Relaxed structures: I4/mmm BaO2(110) on I-42m NiSi3P4(100)

6 cells of BaO2(110) on 2 of NiSi3P4(100), with [1-10] along [010]; the film is strained by +1.2% and −3.8% in the plane and +1.5% along its normal. The learned potential PET-MAD placed the film on the substrate, for up to three pairs of terminations. DFT then relaxed up to 6 Å on each side of the interface, with the rest of the substrate held and the rest of the film rigid, and the same atoms of each slab alone.

The interface (42 Ba, 18 Ni, 84 O, 72 P and 54 Si atoms), relaxed in r2SCAN+rVV10:
270
Lattice="5.1548 0 0 0 20.6758 0 0 0 56" pbc="T T F"
P 1.704 4.576 6.866
P 3.296 6.228 6.93
P 1.704 14.914 6.866
P 3.296 16.566 6.93
Si 2.792 2.784 7.922
Si 2.792 13.122 7.922
Si 5.099 5.339 8.198
Si 5.099 15.677 8.198
Si 2.261 7.88 8.269
Si 2.261 18.218 8.269
Ni 0.871 9.695 8.599
Ni 0.871 20.033 8.599
P 1.3 1.422 9.158
P 1.3 11.76 9.158
P 4.037 9.04 9.258
P 4.037 19.378 9.258
P 3.863 3.975 9.531
P 3.863 14.313 9.531
P 1.308 6.384 9.679
P 1.308 16.722 9.679
Si 2.551 10.32 10.445
Si 2.551 20.658 10.445
Si 5.148 2.533 10.656
Si 5.148 12.871 10.656
Ni 2.603 5.135 10.846
Si 0.029 7.822 10.765
Ni 2.603 15.473 10.846
Si 0.029 18.16 10.765
P 3.869 1.187 11.971
P 1.305 3.881 11.956
P 3.838 6.439 11.975
P 1.314 9.171 12.024
P 3.869 11.525 11.971
P 1.305 14.219 11.956
P 3.838 16.777 11.975
P 1.314 19.509 12.024
Ni 0 0 13.264
Si 2.577 2.584 13.264
Si 0 5.169 13.264
Si 2.577 7.753 13.264
Ni 0 10.338 13.264
Si 2.577 12.922 13.264
Si 0 15.507 13.264
Si 2.577 18.091 13.264
P 1.245 1.228 14.509
P 3.91 9.11 14.509
P 1.245 11.565 14.509
P 3.91 19.448 14.509
P 3.823 3.942 14.596
P 1.332 6.396 14.596
P 3.823 14.279 14.596
P 1.332 16.734 14.596
Si 2.577 0 15.841
Si 0 2.584 15.841
Ni 2.577 5.169 15.841
Si 0 7.753 15.841
Si 2.577 10.338 15.841
Si 0 12.922 15.841
Ni 2.577 15.507 15.841
Si 0 18.091 15.841
P 1.332 3.942 17.086
P 3.823 6.396 17.086
P 1.332 14.279 17.086
P 3.823 16.734 17.086
P 3.91 1.228 17.173
P 1.245 9.11 17.173
P 3.91 11.565 17.173
P 1.245 19.448 17.173
Ni 0 0 18.418
Si 2.577 2.584 18.418
Si 0 5.169 18.418
Si 2.577 7.753 18.418
Ni 0 10.338 18.418
Si 2.577 12.922 18.418
Si 0 15.507 18.418
Si 2.577 18.091 18.418
P 1.245 1.228 19.664
P 3.91 9.11 19.664
P 1.245 11.565 19.664
P 3.91 19.448 19.664
P 3.823 3.942 19.751
P 1.332 6.396 19.751
P 3.823 14.279 19.751
P 1.332 16.734 19.751
Si 2.577 0 20.996
Si 0 2.584 20.996
Ni 2.577 5.169 20.996
Si 0 7.753 20.996
Si 2.577 10.338 20.996
Si 0 12.922 20.996
Ni 2.577 15.507 20.996
Si 0 18.091 20.996
P 1.332 3.942 22.241
P 3.823 6.396 22.241
P 1.332 14.279 22.241
P 3.823 16.734 22.241
P 3.91 1.228 22.328
P 1.245 9.11 22.328
P 3.91 11.565 22.328
P 1.245 19.448 22.328
Ni 0 0 23.573
Si 2.577 2.584 23.573
Si 0 5.169 23.573
Si 2.577 7.753 23.573
Ni 0 10.338 23.573
Si 2.577 12.922 23.573
Si 0 15.507 23.573
Si 2.577 18.091 23.573
P 1.307 1.159 24.828
P 1.306 11.493 24.827
P 3.835 3.912 24.88
P 1.316 6.455 24.894
P 3.859 9.163 24.878
P 3.835 14.246 24.876
P 1.315 16.799 24.887
P 3.857 19.507 24.879
Ni 2.563 5.163 26.048
Ni 2.555 15.498 26.033
Si 5.148 2.492 26.066
Si 5.133 12.813 26.063
Si 5.154 7.809 26.163
Si 0.01 18.16 26.156
Si 2.539 0.012 26.409
Si 2.533 10.332 26.403
P 1.3 3.871 27.198
P 1.285 14.202 27.174
P 3.9 16.673 27.226
P 3.889 6.339 27.268
P 4.012 1.284 27.591
P 3.988 11.614 27.592
P 1.283 8.913 27.71
P 1.297 19.259 27.713
Ni 0.793 0.582 28.328
Ni 0.769 10.915 28.314
Si 2.212 2.338 28.616
Si 5.062 4.959 28.594
Si 2.181 12.675 28.602
Si 5.058 15.298 28.572
Si 2.719 7.489 28.82
Si 2.737 17.817 28.775
P 3.271 14.434 29.813
P 3.284 4.096 29.873
P 1.689 5.724 29.922
P 1.678 16.084 29.862
Ba 2.552 1.404 32.772
Ba 2.517 8.296 32.781
Ba 5.099 11.762 32.783
Ba 5.132 18.608 32.783
O 5.129 0.663 32.908
O 5.132 2.136 32.915
Ba 5.103 4.848 32.866
O 5.092 7.566 32.926
O 5.095 9.037 32.913
O 2.523 11.005 32.916
O 2.554 19.364 32.893
O 2.508 4.126 33.032
O 2.544 5.576 33.031
O 2.517 12.473 32.972
O 5.134 14.459 32.997
Ba 2.541 15.183 32.974
O 5.1 15.915 33.008
O 2.558 17.9 32.991
O 2.545 0.669 35.532
O 2.547 2.145 35.526
O 2.529 7.557 35.544
O 2.53 9.033 35.533
O 5.108 11.003 35.525
O 5.109 12.48 35.527
O 5.124 17.899 35.535
O 5.125 19.376 35.515
Ba 5.123 1.406 35.55
O 5.11 4.112 35.583
Ba 2.534 4.853 35.629
O 5.113 5.591 35.577
Ba 5.107 8.298 35.556
Ba 2.531 11.726 35.572
O 2.54 14.449 35.64
Ba 5.118 15.189 35.624
O 2.542 15.93 35.64
Ba 2.546 18.655 35.575
O 5.095 0.665 38.3
Ba 2.538 1.409 38.299
O 5.134 2.148 38.299
O 2.518 4.111 38.3
Ba 5.116 4.854 38.299
O 2.557 5.594 38.299
O 5.095 7.557 38.3
Ba 2.538 8.3 38.299
O 5.134 9.04 38.299
O 2.518 11.003 38.3
Ba 5.116 11.746 38.299
O 2.557 12.486 38.299
O 5.095 14.449 38.3
Ba 2.538 15.192 38.299
O 5.134 15.932 38.299
O 2.518 17.895 38.3
Ba 5.116 18.638 38.299
O 2.557 19.378 38.299
O 2.518 0.665 41.02
Ba 5.116 1.409 41.018
O 2.557 2.148 41.018
O 5.095 4.111 41.02
Ba 2.538 4.854 41.018
O 5.134 5.594 41.018
O 2.518 7.557 41.02
Ba 5.116 8.3 41.018
O 2.557 9.04 41.018
O 5.095 11.003 41.02
Ba 2.538 11.746 41.018
O 5.134 12.486 41.018
O 2.518 14.449 41.02
Ba 5.116 15.192 41.018
O 2.557 15.932 41.018
O 5.095 17.895 41.02
Ba 2.538 18.638 41.018
O 5.134 19.378 41.018
O 5.095 0.665 43.739
Ba 2.538 1.409 43.738
O 5.134 2.148 43.737
O 2.518 4.111 43.739
Ba 5.116 4.854 43.738
O 2.557 5.594 43.737
O 5.095 7.557 43.739
Ba 2.538 8.3 43.738
O 5.134 9.04 43.737
O 2.518 11.003 43.739
Ba 5.116 11.746 43.738
O 2.557 12.486 43.737
O 5.095 14.449 43.739
Ba 2.538 15.192 43.738
O 5.134 15.932 43.737
O 2.518 17.895 43.739
Ba 5.116 18.638 43.738
O 2.557 19.378 43.737
O 2.533 0.662 46.489
Ba 5.111 1.404 46.451
O 2.534 2.148 46.493
O 5.11 4.108 46.489
Ba 2.533 4.85 46.451
O 5.111 5.594 46.493
O 2.533 7.554 46.489
Ba 5.111 8.296 46.451
O 2.534 9.04 46.493
O 5.11 11 46.489
Ba 2.533 11.742 46.451
O 5.111 12.486 46.493
O 2.533 14.446 46.489
Ba 5.111 15.188 46.451
O 2.534 15.932 46.493
O 5.11 17.892 46.489
Ba 2.533 18.634 46.451
O 5.111 19.378 46.493
O 5.109 0.661 49.11
Ba 2.531 1.403 49.141
O 5.106 2.144 49.112
O 2.531 4.107 49.11
Ba 5.108 4.849 49.141
O 2.529 5.59 49.112
O 5.109 7.553 49.11
Ba 2.531 8.295 49.141
O 5.106 9.036 49.112
O 2.531 10.999 49.11
Ba 5.108 11.741 49.141
O 2.529 12.482 49.112
O 5.109 14.445 49.11
Ba 2.531 15.187 49.141
O 5.106 15.928 49.112
O 2.531 17.891 49.11
Ba 5.108 18.633 49.141
O 2.529 19.374 49.112

The strained slab of I4/mmm BaO2(110) alone (42 Ba and 84 O atoms), relaxed in r2SCAN+rVV10:
126
Lattice="5.1548 0 0 0 20.6758 0 0 0 30.24" pbc="T T F"
O 5.133 0.669 7.027
Ba 2.556 1.412 7.013
O 5.133 2.155 7.025
O 2.556 4.115 7.027
Ba 5.134 4.858 7.013
O 2.556 5.601 7.025
O 5.133 7.561 7.027
Ba 2.556 8.304 7.013
O 5.133 9.047 7.025
O 2.556 11.007 7.027
Ba 5.134 11.75 7.013
O 2.556 12.493 7.025
O 5.133 14.453 7.027
Ba 2.556 15.196 7.013
O 5.133 15.939 7.025
O 2.556 17.899 7.027
Ba 5.134 18.642 7.013
O 2.556 19.385 7.025
O 2.557 0.673 9.67
Ba 5.135 1.414 9.683
O 2.558 2.155 9.668
O 5.134 4.119 9.67
Ba 2.558 4.859 9.683
O 5.136 5.601 9.668
O 2.557 7.565 9.67
Ba 5.135 8.306 9.683
O 2.558 9.047 9.668
O 5.134 11.011 9.67
Ba 2.558 11.751 9.683
O 5.136 12.493 9.668
O 2.557 14.457 9.67
Ba 5.135 15.197 9.683
O 2.558 15.939 9.668
O 5.134 17.902 9.67
Ba 2.558 18.643 9.683
O 5.136 19.385 9.668
O 5.117 0.674 12.401
Ba 2.56 1.418 12.4
O 0.002 2.157 12.4
O 2.54 4.12 12.401
Ba 5.138 4.864 12.4
O 2.579 5.603 12.4
O 5.117 7.566 12.401
Ba 2.56 8.309 12.4
O 0.002 9.049 12.4
O 2.54 11.012 12.401
Ba 5.138 11.755 12.4
O 2.579 12.495 12.4
O 5.117 14.458 12.401
Ba 2.56 15.201 12.4
O 0.002 15.941 12.4
O 2.54 17.904 12.401
Ba 5.138 18.647 12.4
O 2.579 19.387 12.4
O 2.54 0.674 15.12
Ba 5.138 1.418 15.119
O 2.579 2.157 15.119
O 5.117 4.12 15.12
Ba 2.56 4.864 15.119
O 0.002 5.603 15.119
O 2.54 7.566 15.12
Ba 5.138 8.309 15.119
O 2.579 9.049 15.119
O 5.117 11.012 15.12
Ba 2.56 11.755 15.119
O 0.002 12.495 15.119
O 2.54 14.458 15.12
Ba 5.138 15.201 15.119
O 2.579 15.941 15.119
O 5.117 17.904 15.12
Ba 2.56 18.647 15.119
O 0.002 19.387 15.119
O 5.117 0.674 17.84
Ba 2.56 1.418 17.838
O 0.002 2.157 17.838
O 2.54 4.12 17.84
Ba 5.138 4.864 17.838
O 2.579 5.603 17.838
O 5.117 7.566 17.84
Ba 2.56 8.309 17.838
O 0.002 9.049 17.838
O 2.54 11.012 17.84
Ba 5.138 11.755 17.838
O 2.579 12.495 17.838
O 5.117 14.458 17.84
Ba 2.56 15.201 17.838
O 0.002 15.941 17.838
O 2.54 17.904 17.84
Ba 5.138 18.647 17.838
O 2.579 19.387 17.838
O 2.555 0.671 20.59
Ba 5.133 1.413 20.552
O 2.556 2.158 20.593
O 5.132 4.117 20.59
Ba 2.556 4.859 20.552
O 5.133 5.604 20.593
O 2.555 7.563 20.59
Ba 5.133 8.305 20.552
O 2.556 9.049 20.593
O 5.132 11.009 20.59
Ba 2.556 11.751 20.552
O 5.133 12.495 20.593
O 2.555 14.455 20.59
Ba 5.133 15.197 20.552
O 2.556 15.941 20.593
O 5.132 17.901 20.59
Ba 2.556 18.643 20.552
O 5.133 19.387 20.593
O 5.131 0.67 23.21
Ba 2.553 1.412 23.242
O 5.129 2.153 23.212
O 2.554 4.116 23.21
Ba 5.13 4.858 23.242
O 2.551 5.599 23.212
O 5.131 7.562 23.21
Ba 2.553 8.304 23.242
O 5.129 9.045 23.212
O 2.554 11.008 23.21
Ba 5.13 11.75 23.242
O 2.551 12.491 23.212
O 5.131 14.454 23.21
Ba 2.553 15.196 23.242
O 5.129 15.937 23.212
O 2.554 17.9 23.21
Ba 5.13 18.642 23.242
O 2.551 19.383 23.212

The interface (42 Ba, 18 Ni, 84 O, 72 P and 54 Si atoms), relaxed in r2SCAN+rVV10:
270
Lattice="5.1548 0 0 0 20.6758 0 0 0 56" pbc="T T F"
P 4.309 2.112 7.012
P 0.665 3.817 6.991
P 4.309 12.45 7.012
P 0.665 14.155 6.991
Si 2.992 7.216 7.944
Si 2.992 17.554 7.944
Si 2.526 2.878 8.169
Si 2.526 13.216 8.169
Si 4.815 5.405 8.367
Si 4.815 15.743 8.367
Ni 4.633 0.559 8.505
Ni 4.633 10.897 8.505
P 1.307 1.265 9.307
P 3.951 8.951 9.282
P 1.307 11.603 9.307
P 3.951 19.289 9.282
P 1.39 6.361 9.494
P 1.39 16.699 9.494
P 3.64 4.067 9.768
P 3.64 14.405 9.768
Si 5.049 2.52 10.643
Si 2.655 10.29 10.6
Si 5.049 12.857 10.643
Si 2.655 20.628 10.6
Si 0.144 7.797 10.698
Si 0.144 18.135 10.698
Ni 2.431 5.259 11.058
Ni 2.431 15.597 11.058
P 3.894 1.187 12.048
P 1.215 3.823 12.017
P 3.898 6.489 11.996
P 3.894 11.525 12.048
P 1.215 14.161 12.017
P 3.898 16.827 11.996
P 1.304 9.158 12.06
P 1.304 19.496 12.06
Ni 0 0 13.307
Si 2.577 2.584 13.307
Si 0 5.169 13.307
Si 2.577 7.753 13.307
Ni 0 10.338 13.307
Si 2.577 12.922 13.307
Si 0 15.507 13.307
Si 2.577 18.091 13.307
P 1.245 1.228 14.552
P 3.823 3.942 14.639
P 1.332 6.396 14.639
P 3.91 9.11 14.552
P 1.245 11.565 14.552
P 3.823 14.279 14.639
P 1.332 16.734 14.639
P 3.91 19.448 14.552
Si 2.577 0 15.884
Si 0 2.584 15.884
Ni 2.577 5.169 15.884
Si 0 7.753 15.884
Si 2.577 10.338 15.884
Si 0 12.922 15.884
Ni 2.577 15.507 15.884
Si 0 18.091 15.884
P 1.332 3.942 17.13
P 3.823 6.396 17.13
P 1.332 14.279 17.13
P 3.823 16.734 17.13
P 3.91 1.228 17.217
P 1.245 9.11 17.217
P 3.91 11.565 17.217
P 1.245 19.448 17.217
Ni 0 0 18.462
Si 2.577 2.584 18.462
Si 0 5.169 18.462
Si 2.577 7.753 18.462
Ni 0 10.338 18.462
Si 2.577 12.922 18.462
Si 0 15.507 18.462
Si 2.577 18.091 18.462
P 1.245 1.228 19.707
P 3.91 9.11 19.707
P 1.245 11.565 19.707
P 3.91 19.448 19.707
P 3.823 3.942 19.794
P 1.332 6.396 19.794
P 3.823 14.279 19.794
P 1.332 16.734 19.794
Si 2.577 0 21.039
Si 0 2.584 21.039
Ni 2.577 5.169 21.039
Si 0 7.753 21.039
Si 2.577 10.338 21.039
Si 0 12.922 21.039
Ni 2.577 15.507 21.039
Si 0 18.091 21.039
P 1.332 3.942 22.284
P 3.823 6.396 22.284
P 1.332 14.279 22.284
P 3.823 16.734 22.284
P 3.91 1.228 22.371
P 1.245 9.11 22.371
P 3.91 11.565 22.371
P 1.245 19.448 22.371
Ni 0 0 23.617
Si 2.577 2.584 23.617
Si 0 5.169 23.617
Si 2.577 7.753 23.617
Ni 0 10.338 23.617
Si 2.577 12.922 23.617
Si 0 15.507 23.617
Si 2.577 18.091 23.617
P 1.211 1.249 24.84
P 1.207 11.587 24.847
P 1.344 6.42 24.937
P 3.925 9.079 24.89
P 1.341 16.752 24.94
P 3.924 19.414 24.888
P 3.826 3.947 24.959
P 3.822 14.287 24.965
Si 2.481 10.28 26.149
Si 2.483 20.616 26.147
Si 0.009 2.611 26.221
Ni 2.677 5.286 26.176
Si 5.15 12.941 26.234
Ni 2.639 15.594 26.191
Si 0.031 7.714 26.286
Si 0.022 18.042 26.283
P 1.341 4.075 27.339
P 1.316 14.398 27.381
P 3.749 1.204 27.463
P 3.735 11.536 27.48
P 3.874 6.433 27.601
P 1.342 9.034 27.641
P 3.831 16.778 27.585
P 1.325 19.37 27.626
Ni 4.904 10.184 28.625
Ni 4.891 20.515 28.615
Si 2.389 2.591 28.669
Si 3.419 8.477 28.659
Si 2.354 12.895 28.705
Si 3.379 18.807 28.669
Si 0.221 5.229 28.976
Si 0.105 15.514 28.963
P 0.555 1.61 29.667
P 4.216 3.374 29.824
P 0.515 11.937 29.763
P 4.173 13.665 29.913
Ba 2.294 5.925 32.598
Ba 4.886 9.402 32.577
Ba 4.87 16.305 32.633
Ba 2.283 19.764 32.599
O 2.31 8.672 32.749
Ba 2.316 12.861 32.736
O 2.304 1.783 32.819
O 4.87 6.685 32.753
O 2.31 10.139 32.783
O 4.898 12.136 32.837
O 2.291 15.564 32.782
O 2.293 17.032 32.784
O 4.861 19.011 32.768
Ba 4.875 2.494 32.86
O 2.281 3.238 32.875
O 4.874 5.224 32.864
O 4.906 13.575 32.947
O 4.859 20.47 32.854
O 2.292 5.215 35.406
Ba 4.87 5.975 35.433
O 2.293 6.689 35.35
O 4.877 8.665 35.387
Ba 2.3 9.39 35.404
O 4.877 10.138 35.381
O 2.304 12.1 35.432
O 4.87 15.546 35.403
Ba 2.294 16.289 35.419
O 4.871 17.023 35.402
O 2.288 18.998 35.366
Ba 4.867 19.713 35.439
O 2.29 20.473 35.39
O 4.866 1.761 35.515
Ba 2.292 2.505 35.485
O 4.871 3.243 35.511
Ba 4.881 12.829 35.502
O 2.304 13.579 35.451
O 2.275 1.761 38.163
Ba 4.873 2.504 38.162
O 2.314 3.244 38.162
O 4.852 5.207 38.163
Ba 2.295 5.95 38.162
O 4.891 6.69 38.162
O 2.275 8.653 38.163
Ba 4.873 9.396 38.162
O 2.314 10.136 38.162
O 4.852 12.098 38.163
Ba 2.295 12.842 38.162
O 4.891 13.582 38.162
O 2.275 15.545 38.163
Ba 4.873 16.288 38.162
O 2.314 17.028 38.162
O 4.852 18.99 38.163
Ba 2.295 19.734 38.162
O 4.891 20.474 38.162
O 4.852 1.761 40.883
Ba 2.295 2.504 40.881
O 4.891 3.244 40.881
O 2.275 5.207 40.883
Ba 4.873 5.95 40.881
O 2.314 6.69 40.881
O 4.852 8.653 40.883
Ba 2.295 9.396 40.881
O 4.891 10.136 40.881
O 2.275 12.098 40.883
Ba 4.873 12.842 40.881
O 2.314 13.582 40.881
O 4.852 15.545 40.883
Ba 2.295 16.288 40.881
O 4.891 17.028 40.881
O 2.275 18.99 40.883
Ba 4.873 19.734 40.881
O 2.314 20.474 40.881
O 2.275 1.761 43.602
Ba 4.873 2.504 43.601
O 2.314 3.244 43.6
O 4.852 5.207 43.602
Ba 2.295 5.95 43.601
O 4.891 6.69 43.6
O 2.275 8.653 43.602
Ba 4.873 9.396 43.601
O 2.314 10.136 43.6
O 4.852 12.098 43.602
Ba 2.295 12.842 43.601
O 4.891 13.582 43.6
O 2.275 15.545 43.602
Ba 4.873 16.288 43.601
O 2.314 17.028 43.6
O 4.852 18.99 43.602
Ba 2.295 19.734 43.601
O 4.891 20.474 43.6
Ba 2.29 2.5 46.314
Ba 4.868 5.946 46.314
Ba 2.29 9.392 46.314
Ba 4.868 12.838 46.314
Ba 2.29 16.284 46.314
Ba 4.868 19.73 46.314
O 4.867 1.758 46.352
O 4.868 3.244 46.356
O 2.29 5.204 46.352
O 2.291 6.69 46.356
O 4.867 8.65 46.352
O 4.868 10.136 46.356
O 2.29 12.096 46.352
O 2.291 13.582 46.356
O 4.867 15.542 46.352
O 4.868 17.028 46.356
O 2.29 18.988 46.352
O 2.291 20.474 46.356
O 2.288 1.757 48.973
Ba 4.865 2.499 49.004
O 2.286 3.24 48.975
O 4.866 5.203 48.973
Ba 2.288 5.945 49.004
O 4.863 6.686 48.975
O 2.288 8.649 48.973
Ba 4.865 9.391 49.004
O 2.286 10.132 48.975
O 4.866 12.095 48.973
Ba 2.288 12.837 49.004
O 4.863 13.578 48.975
O 2.288 15.54 48.973
Ba 4.865 16.283 49.004
O 2.286 17.024 48.975
O 4.866 18.986 48.973
Ba 2.288 19.729 49.004
O 4.863 20.47 48.975
